Relaxed structures: P6/mmm TaB2(10-11) on R-3c InF3(10-14)

6 cells of TaB2(10-11) on 2 of InF3(10-14), with [1-210] along [3-2-1-1]; the film is strained by +2.7% and −3.4% in the plane and +0.3% along its normal. The learned potential PET-MAD placed the film on the substrate, for up to three pairs of terminations. DFT then relaxed up to 6 Å on each side of the interface, with the rest of the substrate held and the rest of the film rigid, and the same atoms of each slab alone.

The interface (72 B, 84 F, 28 In and 36 Ta atoms), relaxed in r2SCAN+rVV10:
220
Lattice="5.0827 7.6715 0 -5.0827 7.6715 0 0 0 46.08" pbc="T T F"
F 1.116 3.408 6.971
F -1.129 7.295 7.009
F 3.954 7.295 7.009
F 1.116 11.08 6.971
In 0.065 2.79 8.476
In -0.064 6.635 8.486
In 0.065 10.462 8.476
In -0.064 14.307 8.486
F -0.81 4.696 8.58
F -4.255 8.529 8.605
F 0.828 8.529 8.605
F -0.81 12.367 8.58
F -3.433 5.92 9.393
F 1.65 5.92 9.393
F -1.642 9.755 9.394
F 3.441 9.755 9.394
F 0.933 3.143 10.33
F -0.924 6.971 10.345
F 4.158 6.971 10.345
F 0.933 10.815 10.33
F -1.752 4.262 11.316
In -2.569 6.166 11.301
In 2.513 6.166 11.301
F -3.332 8.097 11.322
F 1.75 8.097 11.322
In -2.516 10.002 11.299
In 2.567 10.002 11.299
F -1.752 11.933 11.316
F -0.838 1.588 12.243
F 0.838 5.421 12.243
F -0.838 9.259 12.243
F 0.838 13.093 12.243
F 1.673 2.641 13.156
F -1.673 6.476 13.156
F 3.409 6.476 13.156
F 1.673 10.312 13.156
In 0 1.873 14.124
F -0.806 3.791 14.124
In 0 5.709 14.124
F -4.277 7.627 14.124
F 0.805 7.627 14.124
In 0 9.544 14.124
F -0.805 11.462 14.124
In 0 13.38 14.124
F 1.673 4.941 15.092
F -1.673 8.777 15.092
F 3.409 8.777 15.092
F 1.673 12.612 15.092
F 0.868 2.172 15.991
F -0.868 6.008 15.991
F 0.868 9.844 15.991
F -0.868 13.68 15.991
F -1.736 3.323 16.959
In -2.541 5.24 16.959
In 2.541 5.24 16.959
F -3.347 7.158 16.959
F 1.736 7.158 16.959
In -2.541 9.076 16.959
In 2.541 9.076 16.959
F -1.736 10.994 16.959
F 0.868 4.473 17.927
F -0.868 8.308 17.927
F 4.215 8.308 17.927
F 0.868 12.144 17.927
F -1.673 5.54 18.826
F 3.409 5.54 18.826
F -3.409 9.376 18.826
F 1.673 9.376 18.826
In 0 0.936 19.794
F -0.805 2.854 19.794
In 0 4.772 19.794
F -4.277 6.69 19.794
F 0.806 6.69 19.794
In 0 8.608 19.794
F -0.805 10.526 19.794
In 0 12.444 19.794
F 1.673 4.004 20.762
F -1.673 7.84 20.762
F 3.409 7.84 20.762
F 1.673 11.676 20.762
F 1.035 8.892 21.641
F -0.903 12.716 21.636
F -0.936 5.024 21.658
F -4.302 8.841 21.697
F -1.564 2.46 22.508
F 1.807 6.393 22.496
F -2.037 10.119 22.538
In 2.427 4.408 22.612
F -3.33 6.174 22.638
In -2.597 8.11 22.591
In -2.627 4.215 22.695
In 2.797 8.188 22.664
F -0.731 7.847 23.438
F 0.859 10.863 23.625
F 4.487 7.65 23.803
F 0.829 4.169 23.947
F -1.647 12.833 24.225
F -1.727 4.791 24.527
F 2.315 8.938 24.544
F -3.138 8.188 24.606
In 0.289 9.007 24.812
F -1.385 10.22 25.028
F 0.984 6.934 25.07
F 0.765 13.115 25.321
In 0.018 5.209 25.609
In -4.743 7.461 25.663
In -0.931 12.015 25.93
F 0.022 1.763 26.363
F 1.854 4.186 26.371
F 3.48 6.7 26.365
F -0.822 8.079 26.417
F 0.852 10.476 26.35
B -0.114 5.591 27.988
B -4.315 6.903 28.059
B -1.822 3.106 28.168
B 1.568 8.193 28.173
B -2.663 9.489 28.212
B -0.928 12.016 28.156
B 2.906 9.135 28.387
Ta 0.124 1.683 28.469
Ta 1.829 4.19 28.495
Ta -2.392 5.472 28.541
B 1.206 6.569 28.515
Ta 3.508 6.807 28.481
B -3.014 7.861 28.535
Ta -0.717 8.067 28.469
Ta 1.012 10.561 28.471
B -0.475 3.989 28.573
B -1.32 10.385 28.6
B 0.394 12.963 28.608
B 0.429 3.345 30.165
B 2.12 5.895 30.15
B -2.102 7.176 30.158
B 3.83 8.446 30.17
B -0.412 9.725 30.164
B 1.275 12.289 30.157
Ta -1.885 3.155 30.543
Ta -0.181 5.709 30.495
Ta -4.42 6.995 30.487
Ta 1.505 8.272 30.534
Ta -1.037 12.108 30.498
Ta -2.738 9.565 30.555
B 0.889 10.66 30.846
B 0.038 1.71 30.855
B 1.731 4.276 30.864
B -2.505 5.558 30.855
B 3.426 6.833 30.858
B -0.81 8.11 30.856
B -1.581 4.877 32.233
B 0.108 7.43 32.239
B -2.433 11.277 32.243
B -0.734 13.827 32.232
B -4.135 8.71 32.25
B 1.795 9.993 32.252
Ta 0.327 3.432 32.611
Ta 2.024 5.979 32.604
Ta -2.217 7.257 32.602
Ta 3.711 8.539 32.606
Ta -0.524 9.828 32.602
Ta 1.17 12.383 32.603
B -1.986 3.272 32.946
B -0.292 5.829 32.946
B -4.528 7.108 32.946
B 1.402 8.386 32.946
B -2.834 9.665 32.946
B -1.139 12.222 32.946
B -1.093 2.597 34.33
B 0.602 5.155 34.33
B -3.634 6.433 34.33
B 2.296 7.712 34.33
B -1.94 8.99 34.33
B -0.246 11.547 34.33
Ta -1.724 4.982 34.676
Ta -0.029 7.54 34.676
Ta -4.265 8.818 34.676
Ta 1.665 10.097 34.676
Ta -2.571 11.375 34.676
Ta -0.877 13.933 34.676
B 0.193 3.537 35.027
B 1.887 6.094 35.027
B -2.348 7.373 35.027
B 3.582 8.651 35.027
B -0.654 9.93 35.027
B 1.04 12.487 35.027
B 1.104 2.83 36.409
B 2.798 5.388 36.409
B -1.437 6.666 36.409
B 4.493 7.945 36.409
B 0.257 9.223 36.409
B 1.951 11.78 36.409
Ta -1.217 2.66 36.741
Ta 0.478 5.217 36.741
Ta -3.758 6.496 36.741
Ta 2.172 7.774 36.741
Ta -2.064 9.053 36.741
Ta -0.369 11.61 36.741
B 0.72 1.199 37.095
B 2.415 3.757 37.095
B -1.821 5.035 37.095
B 4.109 6.314 37.095
B -0.127 7.592 37.095
B 1.567 10.149 37.095
Ta 0.983 2.897 38.73
Ta 2.677 5.455 38.73
Ta -1.558 6.733 38.73
Ta 4.371 8.012 38.73
Ta 0.136 9.29 38.73
Ta 1.83 11.847 38.73
B -0.941 4.368 38.797
B 0.753 6.925 38.797
B -3.483 8.204 38.797
B 2.447 9.482 38.797
B -1.788 10.761 38.797
B -0.094 13.318 38.797
B -1.273 2.716 39.147
B 0.421 5.273 39.147
B -3.815 6.552 39.147
B 2.115 7.83 39.147
B -2.12 9.109 39.147
B -0.426 11.666 39.147

The strained slab of P6/mmm TaB2(10-11) alone (72 B and 36 Ta atoms), relaxed in r2SCAN+rVV10:
108
Lattice="5.0827 7.6715 0 -5.0827 7.6715 0 0 0 25.6" pbc="T T F"
B -1.845 3.064 7.271
B -0.151 5.622 7.272
B -4.388 6.9 7.272
B 1.543 8.179 7.272
B -2.692 9.458 7.272
B -0.997 12.014 7.274
B -0.494 3.988 7.569
B 1.2 6.546 7.561
B -3.035 7.824 7.557
B 2.894 9.101 7.573
B -1.341 10.381 7.588
B 0.352 12.938 7.588
Ta 0.119 1.625 7.709
Ta 1.812 4.184 7.71
Ta -2.423 5.462 7.709
Ta 3.505 6.739 7.71
Ta -0.73 8.017 7.709
Ta 0.967 10.575 7.71
B 0.389 3.316 9.343
B 2.084 5.872 9.345
B -2.152 7.151 9.345
B 3.778 8.43 9.343
B -0.458 9.709 9.343
B 1.236 12.267 9.343
Ta -1.911 3.122 9.693
Ta -0.216 5.68 9.694
Ta -4.452 6.957 9.694
Ta 1.477 8.236 9.694
Ta -2.758 9.515 9.694
Ta -1.064 12.072 9.694
B 0.01 1.686 10.016
B 1.703 4.244 10.017
B -2.532 5.522 10.017
B 3.397 6.801 10.017
B -0.838 8.079 10.016
B 0.856 10.637 10.017
B -1.613 4.835 11.405
B 0.081 7.393 11.405
B -4.155 8.671 11.405
B 1.775 9.95 11.404
B -2.46 11.228 11.405
B -0.766 13.786 11.405
Ta 0.301 3.377 11.77
Ta 1.995 5.934 11.77
Ta -2.241 7.213 11.77
Ta 3.689 8.492 11.77
Ta -0.546 9.77 11.77
Ta 1.148 12.328 11.77
B -2.013 3.229 12.111
B -0.319 5.786 12.111
B -4.555 7.065 12.111
B 1.375 8.343 12.111
B -2.86 9.622 12.111
B -1.166 12.179 12.111
B -1.12 2.554 13.494
B 0.575 5.112 13.494
B -3.661 6.39 13.494
B 2.269 7.669 13.494
B -1.967 8.947 13.494
B -0.272 11.505 13.494
Ta -1.75 4.939 13.841
Ta -0.056 7.497 13.841
Ta -4.292 8.775 13.841
Ta 1.638 10.054 13.841
Ta -2.598 11.332 13.841
Ta -0.903 13.89 13.841
B 0.166 3.494 14.192
B 1.861 6.051 14.192
B -2.375 7.33 14.192
B 3.555 8.608 14.192
B -0.681 9.887 14.192
B 1.013 12.444 14.192
B 1.077 2.787 15.574
B 2.772 5.345 15.574
B -1.464 6.623 15.574
B 4.466 7.902 15.574
B 0.23 9.18 15.574
B 1.924 11.737 15.574
Ta -1.243 2.617 15.905
Ta 0.451 5.174 15.905
Ta -3.785 6.453 15.905
Ta 2.145 7.731 15.905
Ta -2.09 9.01 15.905
Ta -0.396 11.567 15.905
B 0.694 1.156 16.259
B 2.388 3.714 16.259
B -1.848 4.992 16.259
B 4.082 6.271 16.259
B -0.154 7.549 16.259
B 1.541 10.107 16.259
Ta 0.956 2.854 17.894
Ta 2.65 5.412 17.894
Ta -1.585 6.69 17.894
Ta 4.345 7.969 17.894
Ta 0.109 9.247 17.894
Ta 1.803 11.804 17.894
B -0.968 4.325 17.961
B 0.726 6.882 17.961
B -3.51 8.161 17.961
B 2.42 9.439 17.961
B -1.815 10.718 17.961
B -0.121 13.275 17.961
B -1.3 2.673 18.311
B 0.394 5.23 18.311
B -3.842 6.509 18.311
B 2.088 7.787 18.311
B -2.147 9.066 18.311
B -0.453 11.623 18.311
